Relaxed crystal structures

NiRh2Te4 (C2/m), relaxed in r2SCAN:
{"group": "C2/m", "cell": {"a": 12.881, "b": 3.995, "c": 6.917, "beta": 121.46}, "sites": [["Ni", "2a", 0, 0, 0], ["Rh", "4i", 0.2572, 0, 0.2692], ["Te", "4i", 0.1229, 0, 0.456], ["Te", "4i", 0.371, 0, 0.0323]]}

NiRh2S4 (C2/m), relaxed in r2SCAN:
{"group": "C2/m", "cell": {"a": 12.288, "b": 3.488, "c": 6.079, "beta": 119.53}, "sites": [["Ni", "2a", 0, 0, 0], ["Rh", "4i", 0.2637, 0, 0.2754], ["S", "4i", 0.1303, 0, 0.4504], ["S", "4i", 0.3688, 0, 0.0286]]}

NiIr2Se4 (C2/m), relaxed in r2SCAN:
{"group": "C2/m", "cell": {"a": 12.165, "b": 3.689, "c": 6.737, "beta": 118.57}, "sites": [["Ni", "2a", 0, 0, 0], ["Ir", "4i", 0.2464, 0, 0.2562], ["Se", "4i", 0.1371, 0, 0.487], ["Se", "4i", 0.3731, 0, 0.0424]]}

NiCo2S4 (C2/m), relaxed in r2SCAN:
{"group": "C2/m", "cell": {"a": 11.984, "b": 3.341, "c": 5.789, "beta": 118.81}, "sites": [["Ni", "2a", 0, 0, 0], ["Co", "4i", 0.2615, 0, 0.2745], ["S", "4i", 0.1344, 0, 0.4583], ["S", "4i", 0.3612, 0, 0.0222]]}
